Relaxed crystal structures

CsGdZnO3 (Cmcm), relaxed in r2SCAN:
{"group": "Cmcm", "cell": {"a": 3.606, "b": 13.328, "c": 9.272}, "sites": [["Cs", "4c", 0, 0.2726, 0.25], ["Gd", "4a", 0, 0, 0], ["Zn", "4c", 0, 0.5498, 0.25], ["O", "4c", 0, 0.9686, 0.25], ["O", "8f", 0, 0.3967, 0.5596]]}

GdZnPO (R-3m), relaxed in r2SCAN:
{"group": "R-3m", "cell": {"a": 3.909, "c": 30.524}, "sites": [["Gd", "6c", 0, 0, 0.3804], ["Zn", "6c", 0, 0, 0.1963], ["P", "6c", 0, 0, 0.113], ["O", "6c", 0, 0, 0.3054]]}

GdZnPO (R-3m), relaxed in HSE06:
{"group": "R-3m", "cell": {"a": 3.927, "c": 30.506}, "sites": [["Gd", "6c", 0, 0, 0.3801], ["Zn", "6c", 0, 0, 0.1964], ["P", "6c", 0, 0, 0.1125], ["O", "6c", 0, 0, 0.3054]]}

GdZnI5 (P4/n), relaxed in r2SCAN:
{"group": "P4/n", "origin": 2, "cell": {"a": 9.638, "c": 6.162}, "sites": [["Gd", "2c", 0.25, 0.25, 0.3028], ["Zn", "2b", 0.25, 0.75, 0.5], ["I", "2c", 0.25, 0.25, 0.7883], ["I", "8g", 0.3472, 0.5515, 0.2507]]}

GdZnI5 (C2/c), relaxed in r2SCAN:
{"group": "C2/c", "cell": {"a": 9.387, "b": 13.308, "c": 11.126, "beta": 114.69}, "sites": [["Gd", "4b", 0, 0.5, 0], ["Zn", "4e", 0, 0.2072, 0.25], ["I", "4e", 0, 0.5941, 0.25], ["I", "8f", 0.176, 0.0868, 0.4456], ["I", "8f", 0.1652, 0.3109, 0.1541]]}

GdZnCl5 (P4/n), relaxed in r2SCAN:
{"group": "P4/n", "origin": 2, "cell": {"a": 8.456, "c": 5.356}, "sites": [["Gd", "2c", 0.25, 0.25, 0.2814], ["Zn", "2b", 0.25, 0.75, 0.5], ["Cl", "2c", 0.25, 0.25, 0.7764], ["Cl", "8g", 0.3458, 0.5525, 0.2549]]}

GdZnBr5 (P4/n), relaxed in r2SCAN:
{"group": "P4/n", "origin": 2, "cell": {"a": 8.907, "c": 5.677}, "sites": [["Gd", "2c", 0.25, 0.25, 0.2955], ["Zn", "2b", 0.25, 0.75, 0.5], ["Br", "2c", 0.25, 0.25, 0.7854], ["Br", "8g", 0.3479, 0.5523, 0.2514]]}

GdZnBr5 (I-4), relaxed in r2SCAN:
{"group": "I-4", "cell": {"a": 8.891, "c": 5.657}, "sites": [["Gd", "2a", 0, 0, 0], ["Zn", "2c", 0, 0.5, 0.25], ["Br", "2b", 0, 0, 0.5], ["Br", "8g", 0.1006, 0.3032, 0]]}

GdZnBr4Cl (P4/n), relaxed in r2SCAN:
{"group": "P4/n", "origin": 2, "cell": {"a": 8.948, "c": 5.397}, "sites": [["Gd", "2c", 0.25, 0.25, 0.2931], ["Zn", "2b", 0.25, 0.75, 0.5], ["Cl", "2c", 0.25, 0.25, 0.7836], ["Br", "8g", 0.3497, 0.5503, 0.2472]]}
